Relaxed point defects in Si67As6Ge5 (Cm)

Each is one defect in a periodic cell, named by the atoms that it adds and removes. Nearby atoms may have rearranged, and its site needn't be the most stable one. Unless it was free, the lattice is the bulk crystal's, which may come from another functional.

P in place of one Si atom (As6Ge5PSi66, charge +1), loosely relaxed in r2SCAN:
78
Lattice="-9.3819 -7.7147 0.0009 9.3819 -7.7147 -0.0009 -6.2572 0 11.1309" pbc="T T T"
Si 2.372 -11.581 0.023
Si 2.373 -3.854 0.026
As -6.399 -9.443 0.998
As -6.396 -5.978 0.994
Si -4.004 -9.657 1.114
Si 3.12 -9.64 1.127
Ge 5.535 -9.612 1.1
Si -3.999 -5.776 1.109
Si 3.125 -5.788 1.125
Ge 5.54 -5.807 1.093
P -10.066 -7.703 2.111
Ge -0.789 -11.621 2.199
Si -3.172 -11.532 2.235
Si -3.203 -7.713 2.199
Si -3.172 -3.889 2.228
Ge -0.786 -3.804 2.197
Si -0.836 -7.712 2.26
Si 6.423 -7.706 2.261
Si -0.025 -13.606 3.336
Si -7.044 -9.647 3.301
Si 0.002 -9.647 3.331
Si 2.348 -9.632 3.35
Si -7.047 -5.786 3.301
Si 0.005 -5.772 3.327
Si 2.351 -5.797 3.348
Si -0.02 -1.805 3.324
Si -6.274 -11.558 4.444
Si -6.252 -7.712 4.405
Si -6.271 -3.866 4.439
Si -3.924 -11.562 4.457
Si -3.904 -7.716 4.458
Si 3.112 -7.711 4.471
Ge 5.5 -7.72 4.46
Si -3.918 -3.872 4.451
Si -3.115 -13.463 5.582
Si -10.142 -9.646 5.553
Si -3.13 -9.641 5.568
Si -0.778 -9.645 5.558
Si -10.152 -5.779 5.564
Si -3.128 -5.785 5.566
Si -0.776 -5.783 5.555
Si -3.106 -1.97 5.575
Si -7.042 -7.718 6.636
Si -7.022 -11.581 6.675
Si 0.014 -11.57 6.668
Si -9.396 -7.709 6.674
Si 0.002 -7.711 6.662
Si 2.352 -7.718 6.703
Si -7.021 -3.86 6.671
Si 0.018 -3.85 6.662
Si -6.249 -13.487 7.809
Si -3.89 -13.519 7.793
Si -3.893 -9.656 7.804
Si -6.25 -9.627 7.762
Si -6.244 -5.805 7.761
Si -3.888 -5.781 7.802
Si -6.239 -1.943 7.798
Si -3.882 -1.925 7.784
Si -3.11 -11.586 8.926
Si -0.757 -11.566 8.891
Si -10.225 -7.719 8.871
Si -3.093 -7.717 8.899
Si -0.72 -7.717 8.901
Si -0.76 -3.87 8.885
Si -3.111 -3.845 8.929
As -12.616 -7.724 9.082
Si -7.084 -9.695 9.969
Si 0.094 -9.657 9.972
Si -9.447 -9.63 10.021
Si -9.44 -5.804 10.017
Si 0.098 -5.77 9.966
Si -7.078 -5.739 9.968
As -6.897 -13.703 10.105
As -6.897 -1.738 10.097
Si -6.244 -11.594 11.07
As -6.276 -7.714 11.11
Si -3.86 -7.718 11.127
Si -6.243 -3.831 11.068
